Relaxed point defects in BaIn2O4 (Pnma)

Each is one defect in a periodic cell, named by the atoms that it adds and removes. Nearby atoms may have rearranged, and its site needn't be the most stable one. Unless it was free, the lattice is the bulk crystal's, which may come from another functional.

One interstitial In atom (Ba12In25O48, charge +3), loosely relaxed in r2SCAN:
85
Lattice="0 -9.9831 0 -10.1581 0 0 0 0 -11.7614" pbc="T T T"
O -8.928 -3.973 -11.657
O -8.929 -1.037 -11.657
O -8.928 -7.496 -11.584
O -6.023 -3.978 -11.051
O -6.034 -1.041 -11.054
O -5.803 -7.493 -10.872
In -4.334 -9.115 -10.45
In -0.736 -7.495 -10.491
In -4.345 -5.861 -10.455
In -0.809 -4.152 -10.484
In -4.388 -2.501 -10.541
In -0.808 -0.855 -10.484
Ba -7.662 -9.19 -9.998
O -2.929 -7.49 -9.995
Ba -7.667 -5.795 -9.993
O -3.041 -4.168 -10.041
O -3.042 -0.835 -10.042
O -0.159 -9.2 -9.206
O -0.161 -5.79 -9.205
Ba -7.713 -2.495 -9.171
O -0.258 -2.503 -9.154
O -5.318 -9.2 -8.499
O -5.319 -5.788 -8.497
O -5.25 -2.503 -8.43
Ba -2.565 -9.153 -7.685
O -8.043 -7.495 -7.713
Ba -2.568 -5.838 -7.689
Ba -2.639 -2.504 -7.713
O -8.085 -4.171 -7.395
O -8.083 -0.835 -7.386
In -5.884 -7.495 -7.163
In -9.446 -9.133 -7.134
In -9.448 -5.859 -7.134
In -5.779 -4.201 -7.056
In -5.778 -0.805 -7.054
In -9.642 -2.506 -6.938
O -0.722 -7.496 -6.771
O -0.783 -4.187 -6.721
O -0.782 -0.823 -6.721
O -3.896 -7.496 -6.108
O -3.844 -4.183 -6.054
O -3.844 -0.825 -6.052
O -6.184 -9.129 -5.719
O -6.185 -5.863 -5.719
O -6.159 -2.504 -5.707
O -9.469 -9.145 -4.985
O -9.468 -5.848 -4.985
O -9.537 -2.505 -4.851
In -4.23 -5.88 -4.651
In -4.231 -9.112 -4.649
In -0.708 -7.496 -4.586
In -0.797 -4.217 -4.579
In -4.213 -2.504 -4.635
In -0.797 -0.793 -4.579
Ba -7.598 -4.183 -4.205
Ba -7.598 -0.824 -4.203
Ba -7.554 -7.497 -4.109
O -2.111 -9.121 -4.038
O -2.111 -5.872 -4.037
O -2.107 -2.504 -3.983
O -4.794 -4.211 -3.397
O -4.797 -0.798 -3.394
O -4.837 -7.496 -3.281
O -10.005 -4.246 -2.566
O -10.005 -0.766 -2.566
O -9.914 -7.498 -2.538
O -7.089 -2.51 -2.113
O -7.157 -9.171 -1.812
O -7.157 -5.822 -1.815
Ba -2.499 -4.204 -1.765
Ba -2.499 -0.801 -1.765
Ba -2.437 -7.495 -1.745
In -5.64 -4.294 -1.493
In -9.765 -2.506 -1.477
In -5.64 -0.714 -1.488
In -9.307 -9.145 -1.268
In -5.799 -7.496 -1.275
In -9.307 -5.851 -1.27
O -4.383 -2.503 -0.962
O -4.341 -9.143 -0.814
O -4.34 -5.847 -0.819
O -1.05 -9.198 -0.142
O -1.049 -5.793 -0.143
In -7.378 -2.51 -0.111
O -1.26 -2.504 -0.141

One interstitial In atom (Ba12In25O48, charge +1), loosely relaxed in r2SCAN:
85
Lattice="0 -9.9831 0 -10.1581 0 0 0 0 -11.7614" pbc="T T T"
O -9.004 -0.832 -11.686
O -8.996 -7.488 -11.625
O -8.996 -4.162 -11.623
In -1.205 -0.831 -10.982
O -5.785 -7.462 -10.902
O -5.787 -4.187 -10.901
O -5.856 -0.832 -10.92
In -4.402 -9.135 -10.5
In -0.768 -7.457 -10.512
In -4.328 -5.825 -10.485
In -0.768 -4.19 -10.511
In -4.403 -2.515 -10.501
Ba -7.619 -9.11 -10.085
Ba -7.62 -2.537 -10.083
O -2.943 -7.517 -9.977
Ba -7.672 -5.826 -9.951
O -2.944 -4.135 -9.977
O -3.178 -0.835 -10.01
O -0.215 -5.824 -9.176
O -10.047 -8.686 -8.948
O -10.052 -2.954 -8.95
In -10.15 -0.828 -8.83
O -5.308 -9.139 -8.457
O -5.217 -5.824 -8.458
O -5.309 -2.509 -8.458
O -8.183 -0.83 -7.787
Ba -2.58 -9.104 -7.657
Ba -2.547 -5.824 -7.674
Ba -2.58 -2.542 -7.658
O -7.924 -7.361 -7.589
O -7.925 -4.287 -7.592
In -5.852 -0.832 -7.189
In -5.814 -7.462 -7.137
In -9.452 -5.825 -7.142
In -5.815 -4.185 -7.139
In -9.219 -8.886 -6.956
In -9.222 -2.763 -6.96
O -0.652 -0.828 -6.819
O -0.713 -7.451 -6.637
O -0.715 -4.197 -6.639
O -3.887 -7.499 -6.068
O -3.887 -4.148 -6.069
O -3.906 -0.832 -6.105
O -6.272 -9.177 -5.762
O -6.271 -2.471 -5.763
O -6.153 -5.823 -5.678
O -9.379 -5.823 -4.966
O -9.398 -9.161 -4.924
O -9.4 -2.488 -4.928
In -4.285 -9.149 -4.676
In -4.286 -2.499 -4.676
In -4.244 -5.823 -4.626
In -0.683 -0.833 -4.629
In -0.706 -7.457 -4.527
In -0.707 -4.191 -4.528
O -2.094 -9.167 -4.155
O -2.094 -2.482 -4.155
Ba -7.518 -7.469 -4.085
Ba -7.518 -4.177 -4.085
Ba -7.528 -0.833 -4.067
O -2.108 -5.824 -4.047
O -4.879 -0.832 -3.377
O -4.846 -7.507 -3.342
O -4.846 -4.142 -3.342
O -9.931 -7.476 -2.568
O -9.933 -4.174 -2.567
O -9.981 -0.834 -2.595
Ba -2.59 -0.833 -2.038
O -7.165 -9.139 -1.823
Ba -2.516 -7.465 -1.794
O -7.163 -5.824 -1.817
Ba -2.515 -4.183 -1.792
O -7.166 -2.51 -1.823
In -9.337 -9.151 -1.312
In -5.782 -7.482 -1.3
In -9.345 -5.825 -1.264
In -5.782 -4.166 -1.3
In -9.337 -2.5 -1.311
In -5.809 -0.833 -1.287
O -4.362 -9.165 -0.904
O -4.354 -5.824 -0.883
O -4.363 -2.484 -0.905
O -1.195 -9.074 -0.31
O -1.195 -2.575 -0.306
O -1.154 -5.825 -0.173

One interstitial In atom (Ba12In25O48, charge +2, atomic moments summing to 0.8 μB), loosely relaxed in r2SCAN:
85
Lattice="0 -9.9831 0 -10.1581 0 0 0 0 -11.7614" pbc="T T T"
O -9.01 -7.49 -11.612
O -9.011 -4.159 -11.611
O -9.119 -0.832 -11.536
In -1.225 -0.833 -11.058
O -5.766 -7.465 -10.899
O -5.767 -4.183 -10.898
O -5.806 -0.832 -10.887
In -4.366 -9.129 -10.491
In -0.792 -7.437 -10.534
In -4.32 -5.824 -10.484
In -0.792 -4.211 -10.534
In -4.367 -2.521 -10.49
Ba -7.58 -9.095 -10.075
Ba -7.581 -2.555 -10.075
O -2.936 -7.513 -9.961
Ba -7.662 -5.822 -9.978
O -2.937 -4.138 -9.961
O -3.068 -0.834 -9.97
O -0.206 -5.823 -9.185
O -10.139 -8.771 -9.001
O -10.142 -2.872 -9
In -10.082 -0.83 -8.877
O -5.28 -9.142 -8.458
O -5.224 -5.824 -8.459
O -5.281 -2.506 -8.458
O -8.166 -0.831 -7.82
Ba -2.545 -5.824 -7.665
Ba -2.573 -9.105 -7.625
O -7.947 -7.39 -7.646
O -7.948 -4.256 -7.647
Ba -2.574 -2.544 -7.625
In -5.84 -0.832 -7.187
In -5.823 -7.463 -7.144
In -9.438 -5.823 -7.149
In -5.824 -4.185 -7.145
In -9.22 -2.737 -6.951
In -9.217 -8.91 -6.95
O -0.606 -0.83 -6.851
O -0.685 -7.464 -6.661
O -0.686 -4.184 -6.661
O -3.9 -7.496 -6.064
O -3.9 -4.153 -6.064
O -3.911 -0.832 -6.09
O -6.289 -9.176 -5.774
O -6.29 -2.472 -5.774
O -6.18 -5.824 -5.692
O -9.378 -5.823 -4.976
O -9.4 -9.172 -4.914
O -9.401 -2.476 -4.914
In -4.3 -9.147 -4.68
In -4.3 -2.502 -4.68
In -4.26 -5.824 -4.631
In -0.673 -0.832 -4.623
In -0.704 -7.456 -4.539
In -0.704 -4.191 -4.538
O -2.089 -9.17 -4.179
O -2.089 -2.477 -4.179
Ba -7.523 -7.474 -4.075
O -2.108 -5.824 -4.074
Ba -7.523 -4.174 -4.075
Ba -7.522 -0.831 -4.041
O -4.889 -0.833 -3.373
O -4.86 -7.511 -3.34
O -4.86 -4.138 -3.34
O -9.934 -7.478 -2.569
O -9.935 -4.172 -2.568
O -9.968 -0.833 -2.542
Ba -2.602 -0.833 -2.075
O -7.178 -9.158 -1.759
Ba -2.526 -7.464 -1.819
O -7.167 -5.824 -1.8
Ba -2.526 -4.184 -1.819
O -7.178 -2.49 -1.759
In -9.344 -9.136 -1.29
In -5.778 -7.483 -1.292
In -9.349 -5.824 -1.269
In -5.779 -4.165 -1.291
In -9.344 -2.513 -1.289
In -5.786 -0.833 -1.268
O -4.347 -9.17 -0.892
O -4.352 -5.824 -0.885
O -4.347 -2.478 -0.892
O -1.212 -9.053 -0.308
O -1.213 -2.597 -0.306
O -1.167 -5.824 -0.195

O in place of one Ba atom (Ba11In24O49, charge -2), loosely relaxed in r2SCAN:
84
Lattice="0 -9.9831 0 -10.1581 0 0 0 0 -11.7614" pbc="T T T"
O -9.043 -7.424 -11.638
O -8.968 -4.151 -11.584
O -5.766 -7.436 -10.916
O -5.815 -4.169 -10.874
O -5.74 -0.879 -10.869
O -8.926 -0.268 -10.833
In -0.777 -7.496 -10.502
In -4.362 -5.817 -10.492
In -0.746 -4.14 -10.496
In -4.377 -2.498 -10.476
In -4.546 -9.143 -10.415
In -0.861 -0.777 -10.4
O -2.987 -7.484 -9.992
O -2.958 -4.14 -9.99
Ba -7.668 -6.066 -9.946
Ba -7.656 -2.312 -9.88
O -2.999 -0.828 -9.935
O -0.22 -5.811 -9.186
O -0.246 -2.493 -9.157
O -0.393 -9.085 -9.101
O -5.273 -5.82 -8.421
O -5.282 -2.495 -8.406
O -5.216 -9.141 -8.349
Ba -2.59 -5.825 -7.695
Ba -2.604 -2.484 -7.658
Ba -2.596 -9.137 -7.632
O -8.063 -4.154 -7.619
O -8.053 -7.436 -7.536
O -8.057 -0.872 -7.487
In -9.386 -9.142 -7.265
In -5.889 -7.493 -7.135
In -9.45 -5.811 -7.147
In -5.882 -4.159 -7.13
In -9.457 -2.495 -7.127
In -5.892 -0.81 -7.131
O -0.733 -7.452 -6.739
O -0.745 -4.154 -6.739
O -0.735 -0.842 -6.738
O -3.91 -7.468 -6.031
O -3.897 -4.155 -6.047
O -3.921 -0.835 -6.02
O -6.22 -9.14 -5.676
O -6.215 -5.813 -5.696
O -6.219 -2.5 -5.687
O -9.439 -9.142 -5.043
O -9.45 -5.799 -4.986
O -9.456 -2.509 -4.959
In -4.279 -9.143 -4.602
In -0.709 -7.489 -4.596
In -4.26 -5.818 -4.619
In -0.739 -4.159 -4.586
In -4.279 -2.487 -4.602
In -0.705 -0.808 -4.584
O -2.108 -9.145 -4.063
Ba -7.576 -7.481 -4.123
Ba -7.557 -4.166 -4.116
O -2.102 -2.486 -4.051
Ba -7.57 -0.819 -4.123
O -2.102 -5.815 -4.046
O -4.84 -7.47 -3.308
O -4.838 -4.163 -3.317
O -4.873 -0.822 -3.295
O -9.947 -7.484 -2.576
O -9.966 -4.193 -2.566
O -9.945 -0.809 -2.537
O -7.154 -9.084 -1.928
O -7.153 -2.545 -1.945
O -7.176 -5.811 -1.832
Ba -2.49 -4.136 -1.75
Ba -2.478 -7.489 -1.744
Ba -2.512 -0.813 -1.746
In -5.793 -7.484 -1.283
In -5.805 -4.157 -1.274
In -9.339 -2.563 -1.331
In -9.266 -9.105 -1.193
In -9.351 -5.821 -1.249
In -5.883 -0.812 -1.233
O -4.378 -9.154 -0.856
O -4.337 -5.795 -0.902
O -4.362 -2.504 -0.888
O -8.333 -0.976 -0.271
O -1.109 -9.177 -0.188
O -1.176 -5.786 -0.16
O -1.05 -2.411 -0.144

O in place of one Ba atom (Ba11In24O49, charge -4), loosely relaxed in r2SCAN:
84
Lattice="0 -9.9831 0 -10.1581 0 0 0 0 -11.7614" pbc="T T T"
O -8.97 -0.882 -11.76
O -9.031 -7.438 -11.67
O -8.972 -4.19 -11.634
O -5.798 -7.468 -10.952
O -5.75 -0.883 -10.97
O -5.798 -4.195 -10.919
In -0.836 -7.444 -10.583
In -0.805 -4.161 -10.587
In -4.395 -5.827 -10.527
In -4.33 -2.486 -10.512
In -4.534 -9.162 -10.443
In -0.508 -0.734 -10.315
Ba -7.635 -2.377 -10.081
O -3.053 -7.451 -10.043
Ba -7.691 -6.064 -9.966
O -3.014 -4.183 -10.029
O -3 -0.813 -9.985
O -0.216 -5.796 -9.253
O -0.454 -2.651 -9.211
O -0.573 -8.879 -9.148
O -8.993 -0.714 -8.891
O -5.254 -9.149 -8.376
O -5.297 -5.822 -8.442
O -5.3 -2.474 -8.442
Ba -2.606 -9.115 -7.663
Ba -2.568 -5.811 -7.749
O -8.05 -4.109 -7.686
Ba -2.597 -2.48 -7.7
O -8.045 -7.407 -7.564
In -9.316 -9.204 -7.403
In -9.395 -2.331 -7.289
In -9.459 -5.765 -7.187
In -5.883 -4.147 -7.161
In -5.881 -7.483 -7.145
In -5.867 -0.812 -7.1
O -0.739 -7.396 -6.77
O -0.735 -4.139 -6.785
O -0.795 -0.818 -6.764
O -7.899 -0.836 -6.709
O -3.873 -7.432 -6.067
O -3.86 -4.179 -6.089
O -3.908 -0.828 -6.037
O -6.216 -5.797 -5.707
O -6.124 -9.049 -5.629
O -6.118 -2.583 -5.646
O -9.467 -9.091 -5.084
O -9.417 -5.779 -5.012
O -9.474 -2.514 -5.023
In -0.694 -7.474 -4.65
In -4.247 -5.811 -4.663
In -4.231 -9.131 -4.615
In -0.711 -4.13 -4.65
In -4.226 -2.499 -4.625
In -0.685 -0.796 -4.636
Ba -7.582 -7.47 -4.152
Ba -7.572 -0.819 -4.175
O -2.103 -9.13 -4.071
O -2.079 -5.806 -4.071
Ba -7.565 -4.141 -4.13
O -2.098 -2.483 -4.062
O -4.822 -7.459 -3.329
O -4.834 -4.174 -3.338
O -4.828 -0.829 -3.32
O -9.933 -7.485 -2.598
O -9.934 -4.166 -2.599
O -9.936 -0.802 -2.627
O -7.146 -9.13 -1.91
O -7.163 -5.825 -1.874
O -7.154 -2.521 -1.855
Ba -2.476 -7.508 -1.8
Ba -2.488 -4.16 -1.831
Ba -2.43 -0.832 -1.675
In -5.788 -7.499 -1.315
In -9.338 -5.818 -1.296
In -5.788 -4.172 -1.305
In -9.368 -2.503 -1.309
In -5.787 -0.823 -1.33
In -9.27 -9.143 -1.206
O -4.351 -9.146 -0.896
O -4.341 -5.823 -0.943
O -4.335 -2.529 -0.925
O -1.094 -9.161 -0.185
O -1.192 -5.809 -0.244
O -1.14 -2.529 -0.24

O in place of one Ba atom (Ba11In24O49, charge -1, atomic moments summing to 0.9 μB), loosely relaxed in r2SCAN:
84
Lattice="0 -9.9831 0 -10.1581 0 0 0 0 -11.7614" pbc="T T T"
O -9.051 -7.431 -11.675
O -8.964 -4.138 -11.587
O -5.765 -7.451 -10.938
O -5.808 -4.191 -10.879
O -5.792 -0.907 -10.902
O -8.792 -0.184 -10.587
In -0.782 -7.494 -10.508
In -4.353 -5.83 -10.499
In -0.744 -4.143 -10.495
In -4.382 -2.516 -10.485
In -4.594 -9.161 -10.416
In -0.935 -0.785 -10.369
O -2.984 -7.493 -9.999
O -2.947 -4.137 -9.996
Ba -7.669 -6.118 -9.95
Ba -7.644 -2.449 -9.874
O -3.034 -0.836 -9.933
O -0.211 -5.817 -9.197
O -0.238 -2.47 -9.182
O -0.398 -9.105 -9.119
O -5.252 -9.15 -8.37
O -5.276 -5.834 -8.428
O -5.29 -2.51 -8.42
Ba -2.589 -5.824 -7.693
Ba -2.614 -9.135 -7.631
O -8.062 -4.153 -7.631
Ba -2.612 -2.492 -7.647
O -8.059 -7.445 -7.541
O -8.062 -0.879 -7.517
In -9.384 -9.149 -7.263
In -9.448 -5.806 -7.154
In -5.891 -7.5 -7.137
In -5.88 -4.173 -7.127
In -9.461 -2.491 -7.13
In -5.902 -0.818 -7.141
O -0.73 -7.46 -6.751
O -0.742 -4.146 -6.754
O -0.739 -0.839 -6.754
O -3.908 -7.472 -6.031
O -3.895 -4.16 -6.047
O -3.923 -0.835 -6.029
O -6.221 -9.145 -5.683
O -6.217 -5.814 -5.694
O -6.219 -2.508 -5.694
O -9.447 -9.151 -5.028
O -9.45 -5.791 -4.995
O -9.46 -2.5 -4.962
In -4.275 -9.147 -4.609
In -0.721 -7.482 -4.614
In -4.26 -5.817 -4.618
In -0.738 -4.159 -4.597
In -4.274 -2.491 -4.615
In -0.706 -0.812 -4.601
Ba -7.575 -7.474 -4.148
Ba -7.558 -4.156 -4.115
Ba -7.564 -0.827 -4.132
O -2.096 -9.154 -4.049
O -2.104 -5.812 -4.042
O -2.093 -2.479 -4.047
O -4.839 -7.48 -3.311
O -4.854 -4.152 -3.317
O -4.86 -0.831 -3.305
O -9.966 -7.441 -2.607
O -9.958 -4.176 -2.567
O -9.884 -0.819 -2.502
O -7.158 -9.11 -1.924
O -7.178 -5.809 -1.84
Ba -2.489 -4.141 -1.753
O -7.188 -2.498 -1.839
Ba -2.476 -0.82 -1.754
Ba -2.487 -7.497 -1.73
In -9.293 -9.023 -1.313
In -5.791 -7.49 -1.301
In -9.346 -5.796 -1.254
In -5.797 -4.165 -1.273
In -9.33 -2.568 -1.325
In -5.803 -0.816 -1.274
O -4.362 -9.17 -0.857
O -4.332 -5.804 -0.911
O -4.34 -2.512 -0.892
O -1.041 -9.224 -0.163
O -1.166 -5.784 -0.167
O -1.002 -2.375 -0.137
O -8.502 -0.738 -0.06

O in place of one Ba atom (Ba11In24O49, charge -3, atomic moments summing to 0.9 μB), loosely relaxed in r2SCAN:
84
Lattice="0 -9.9831 0 -10.1581 0 0 0 0 -11.7614" pbc="T T T"
O -9.049 -7.446 -11.662
O -9.036 -0.87 -11.68
O -8.994 -4.178 -11.623
O -5.754 -0.884 -10.964
O -5.786 -7.461 -10.949
O -5.793 -4.192 -10.911
In -0.827 -7.472 -10.569
In -0.791 -4.152 -10.551
In -4.54 -9.16 -10.456
In -4.38 -5.83 -10.519
In -4.348 -2.493 -10.521
In -0.719 -0.777 -10.473
Ba -7.635 -2.384 -10.085
O -3.03 -7.47 -10.03
Ba -7.686 -6.086 -9.973
O -2.988 -4.168 -10.01
O -2.991 -0.829 -10.011
O -0.521 -9.025 -9.211
O -0.226 -5.806 -9.234
O -0.32 -2.54 -9.226
O -8.679 -0.53 -8.735
O -5.225 -9.152 -8.38
O -5.288 -5.821 -8.443
O -5.28 -2.478 -8.445
Ba -2.598 -9.127 -7.69
Ba -2.577 -5.818 -7.736
O -8.051 -4.11 -7.694
Ba -2.583 -2.478 -7.713
O -8.046 -7.388 -7.549
In -9.385 -9.113 -7.331
In -5.884 -7.489 -7.154
In -9.446 -5.759 -7.182
In -5.879 -4.148 -7.159
In -9.424 -2.393 -7.239
In -5.835 -0.818 -7.123
O -0.723 -7.428 -6.786
O -0.73 -4.13 -6.788
O -7.909 -0.918 -6.788
O -0.758 -0.815 -6.776
O -3.883 -7.446 -6.067
O -3.859 -4.172 -6.088
O -3.888 -0.832 -6.049
O -6.149 -9.084 -5.666
O -6.214 -5.798 -5.712
O -6.125 -2.568 -5.658
O -9.454 -9.1 -5.084
O -9.432 -5.78 -5.014
O -9.475 -2.517 -5.009
In -4.257 -5.812 -4.659
In -4.247 -9.133 -4.631
In -0.695 -7.476 -4.638
In -0.715 -4.135 -4.629
In -4.235 -2.501 -4.631
In -0.686 -0.801 -4.635
Ba -7.577 -7.481 -4.151
Ba -7.569 -0.821 -4.181
O -2.1 -9.133 -4.094
O -2.085 -5.808 -4.094
Ba -7.564 -4.136 -4.121
O -2.097 -2.48 -4.075
O -4.836 -7.465 -3.333
O -4.835 -4.172 -3.335
O -4.835 -0.826 -3.331
O -9.932 -7.486 -2.6
O -9.947 -4.158 -2.58
O -9.931 -0.804 -2.61
O -7.161 -9.139 -1.903
O -7.172 -5.821 -1.863
Ba -2.481 -7.494 -1.806
Ba -2.488 -4.159 -1.816
O -7.171 -2.511 -1.842
Ba -2.466 -0.822 -1.756
In -5.798 -7.499 -1.311
In -9.352 -5.821 -1.285
In -5.795 -4.17 -1.3
In -9.368 -2.49 -1.292
In -5.8 -0.821 -1.324
In -9.279 -9.147 -1.202
O -4.358 -9.146 -0.901
O -4.345 -5.818 -0.932
O -4.344 -2.523 -0.933
O -1.144 -9.146 -0.234
O -1.194 -5.801 -0.216
O -1.173 -2.498 -0.207

O in place of one Ba atom (Ba11In24O49, charge +1, atomic moments summing to 0.9 μB), relaxed in r2SCAN:
84
Lattice="0 -9.9831 0 -10.1581 0 0 0 0 -11.7614" pbc="T T T"
O -9.028 -0.843 -11.679
O -8.951 -4.171 -11.591
O -8.634 -7.776 -11.407
O -6.403 -7.821 -10.98
O -5.727 -0.879 -10.953
O -5.809 -4.131 -10.857
O -7.626 -8.415 -10.704
In -0.725 -4.149 -10.498
In -4.345 -2.494 -10.498
In -0.767 -0.821 -10.51
In -4.447 -9.253 -10.401
In -0.907 -7.527 -10.407
In -4.309 -5.698 -10.415
O -3.114 -7.485 -10
O -2.909 -4.143 -9.999
O -2.944 -0.849 -9.988
Ba -7.661 -2.119 -9.927
Ba -7.698 -5.705 -9.822
O -0.3 -9.15 -9.181
O -0.225 -5.849 -9.201
O -0.191 -2.484 -9.202
O -5.3 -5.845 -8.499
O -5.224 -9.153 -8.419
O -5.264 -2.489 -8.434
Ba -2.576 -2.497 -7.674
Ba -2.57 -9.162 -7.633
Ba -2.586 -5.83 -7.628
O -8.053 -4.159 -7.629
O -8.049 -7.423 -7.545
O -8.041 -0.871 -7.523
In -9.36 -9.147 -7.281
In -5.884 -7.513 -7.167
In -9.457 -5.824 -7.103
In -5.87 -4.136 -7.127
In -9.443 -2.506 -7.145
In -5.867 -0.823 -7.133
O -0.726 -7.478 -6.769
O -0.717 -0.843 -6.766
O -0.727 -4.174 -6.75
O -3.907 -7.486 -6.054
O -3.895 -4.16 -6.045
O -3.893 -0.845 -6.029
O -6.21 -9.157 -5.718
O -6.207 -5.811 -5.745
O -6.201 -2.505 -5.683
O -9.468 -9.139 -5.029
O -9.465 -2.52 -4.985
O -9.478 -5.827 -4.941
In -4.262 -9.161 -4.643
In -0.735 -7.509 -4.617
In -4.268 -5.824 -4.642
In -0.749 -4.154 -4.584
In -4.267 -2.507 -4.596
In -0.732 -0.833 -4.621
Ba -7.592 -7.492 -4.207
Ba -7.586 -0.836 -4.164
Ba -7.562 -4.163 -4.121
O -2.1 -9.143 -4.04
O -2.099 -5.848 -4.042
O -2.124 -2.507 -4.02
O -4.852 -7.49 -3.354
O -4.856 -4.208 -3.278
O -4.847 -0.816 -3.29
O -9.98 -4.133 -2.562
O -9.987 -0.87 -2.598
O -9.857 -7.501 -2.445
O -7.19 -9.177 -1.912
Ba -2.481 -7.501 -1.758
O -7.203 -5.843 -1.807
O -7.187 -2.512 -1.837
Ba -2.511 -4.205 -1.742
Ba -2.501 -0.833 -1.744
In -5.829 -7.527 -1.45
In -9.333 -9.259 -1.323
In -9.329 -5.736 -1.339
In -5.839 -4.16 -1.253
In -9.35 -2.509 -1.262
In -5.817 -0.845 -1.309
O -4.342 -2.546 -0.909
O -4.428 -9.056 -0.79
O -4.486 -5.957 -0.739
O -1.087 -9.091 -0.162
O -1.157 -2.528 -0.179
O -0.992 -5.943 -0.143

O in place of one In atom (Ba12In23O49, charge +1, atomic moments summing to 1.7 μB), loosely relaxed in r2SCAN:
84
Lattice="0 -9.9831 0 -10.1581 0 0 0 0 -11.7614" pbc="T T T"
O -9.042 -7.479 -11.602
O -9.035 -4.163 -11.618
O -9.031 -0.829 -11.566
O -5.869 -7.514 -10.871
O -5.793 -4.163 -10.907
O -5.855 -0.815 -10.858
In -0.876 -7.371 -10.584
In -0.856 -0.921 -10.563
In -4.465 -9.148 -10.45
In -4.387 -5.828 -10.483
In -0.8 -4.152 -10.513
In -4.371 -2.495 -10.475
O -3.009 -7.467 -10.003
Ba -7.66 -5.828 -9.999
O -2.95 -4.145 -9.998
Ba -7.643 -2.5 -10.027
O -2.993 -0.837 -9.994
Ba -7.866 -9.155 -9.547
O -0.453 -9.125 -9.432
O -0.233 -5.816 -9.219
O -0.224 -2.466 -9.163
O -5.255 -9.153 -8.408
O -5.221 -5.792 -8.447
O -5.187 -2.527 -8.432
Ba -2.552 -9.061 -7.684
O -7.898 -7.28 -7.739
Ba -2.593 -5.743 -7.692
O -8.004 -4.223 -7.67
Ba -2.555 -2.453 -7.676
O -7.89 -1.127 -7.729
In -9.399 -5.928 -7.176
In -9.295 -2.603 -7.189
In -5.863 -7.448 -7.146
In -5.853 -4.166 -7.141
In -5.817 -0.867 -7.144
O -0.667 -4.127 -6.766
O -0.838 -7.36 -6.681
O -0.554 -0.605 -6.667
O -9.766 -9.537 -6.599
O -3.905 -7.476 -6.057
O -3.834 -0.825 -6.057
O -3.867 -4.132 -6.043
O -6.218 -9.178 -5.72
O -6.197 -5.795 -5.667
O -6.196 -2.511 -5.684
O -9.528 -9.275 -5.237
O -9.441 -5.835 -4.989
O -9.487 -2.43 -5.028
In -4.278 -9.151 -4.644
In -0.8 -7.409 -4.577
In -4.277 -5.812 -4.625
In -0.709 -4.177 -4.616
In -4.277 -2.502 -4.621
In -0.787 -0.93 -4.39
Ba -7.554 -7.506 -4.182
O -2.06 -9.173 -4.087
Ba -7.57 -4.161 -4.106
Ba -7.518 -0.848 -4.139
O -2.124 -5.794 -4.037
O -2.117 -2.531 -4.047
O -4.867 -7.497 -3.327
O -4.868 -4.157 -3.307
O -4.854 -0.831 -3.322
O -9.944 -7.566 -2.635
O -9.954 -4.151 -2.591
O -9.928 -0.8 -2.538
O -7.195 -9.158 -1.878
Ba -2.554 -7.497 -1.791
O -7.209 -5.833 -1.845
Ba -2.52 -4.155 -1.786
O -7.201 -2.491 -1.816
Ba -2.584 -0.826 -1.716
In -5.851 -7.501 -1.27
In -9.357 -5.832 -1.302
In -5.807 -4.166 -1.298
In -9.35 -2.504 -1.26
In -5.854 -0.82 -1.253
In -9.285 -9.148 -1.194
O -4.402 -9.151 -0.865
O -4.392 -5.846 -0.882
O -4.394 -2.479 -0.872
O -1.171 -9.149 -0.161
O -1.175 -5.805 -0.248
O -1.173 -2.509 -0.206

O in place of one In atom (Ba12In23O49, charge -1), loosely relaxed in r2SCAN:
84
Lattice="0 -9.9831 0 -10.1581 0 0 0 0 -11.7614" pbc="T T T"
O -9.013 -7.486 -11.616
O -9.018 -4.174 -11.628
O -9.001 -0.831 -11.595
O -5.87 -7.506 -10.874
O -5.805 -4.171 -10.907
O -5.857 -0.827 -10.86
In -0.851 -7.486 -10.569
In -0.837 -0.819 -10.564
In -4.392 -5.839 -10.495
In -0.79 -4.156 -10.524
In -4.376 -2.494 -10.488
In -4.464 -9.15 -10.426
O -2.962 -4.148 -10.05
O -3.02 -7.477 -10.014
Ba -7.676 -5.851 -9.983
Ba -7.652 -2.505 -10.031
O -3.008 -0.837 -10.021
Ba -7.959 -9.167 -9.431
O -0.409 -9.148 -9.34
O -0.235 -5.823 -9.239
O -0.224 -2.471 -9.197
O -5.246 -5.791 -8.453
O -5.225 -9.152 -8.385
O -5.156 -2.55 -8.429
O -7.822 -1.183 -7.766
O -7.894 -7.259 -7.689
Ba -2.618 -5.721 -7.726
O -8.022 -4.226 -7.666
Ba -2.549 -2.421 -7.709
Ba -2.376 -9.03 -7.648
In -9.447 -5.902 -7.172
In -9.302 -2.555 -7.175
In -5.799 -0.871 -7.153
In -5.837 -7.456 -7.141
In -5.872 -4.165 -7.137
O -0.688 -4.081 -6.758
O -9.85 -9.56 -6.624
O -0.924 -7.175 -6.647
O -0.566 -0.766 -6.64
O -3.901 -7.461 -6.041
O -3.877 -4.128 -6.044
O -3.829 -0.834 -6.044
O -6.207 -9.178 -5.718
O -6.194 -5.795 -5.663
O -6.194 -2.512 -5.678
O -9.603 -9.266 -5.215
O -9.412 -5.804 -4.973
O -9.448 -2.475 -4.984
In -4.27 -9.148 -4.651
In -0.799 -7.41 -4.609
In -4.265 -5.809 -4.62
In -0.707 -4.181 -4.612
In -4.268 -2.5 -4.62
In -0.777 -0.931 -4.421
Ba -7.575 -7.502 -4.201
Ba -7.539 -0.838 -4.16
O -2.091 -9.173 -4.076
Ba -7.564 -4.165 -4.093
O -2.127 -5.776 -3.993
O -2.115 -2.533 -4.032
O -4.886 -7.497 -3.327
O -4.861 -4.153 -3.304
O -4.87 -0.829 -3.324
O -9.917 -7.542 -2.654
O -9.955 -4.154 -2.573
O -9.899 -0.815 -2.567
O -7.199 -9.158 -1.893
Ba -2.54 -7.496 -1.795
O -7.201 -5.833 -1.848
Ba -2.512 -4.159 -1.76
O -7.196 -2.496 -1.82
Ba -2.569 -0.824 -1.728
In -5.852 -7.508 -1.274
In -9.366 -5.845 -1.294
In -5.81 -4.169 -1.296
In -9.356 -2.497 -1.257
In -5.854 -0.815 -1.259
In -9.318 -9.148 -1.218
O -4.407 -9.154 -0.856
O -4.396 -5.845 -0.891
O -4.402 -2.482 -0.883
O -1.177 -9.148 -0.297
O -1.171 -5.831 -0.23
O -1.164 -2.49 -0.202
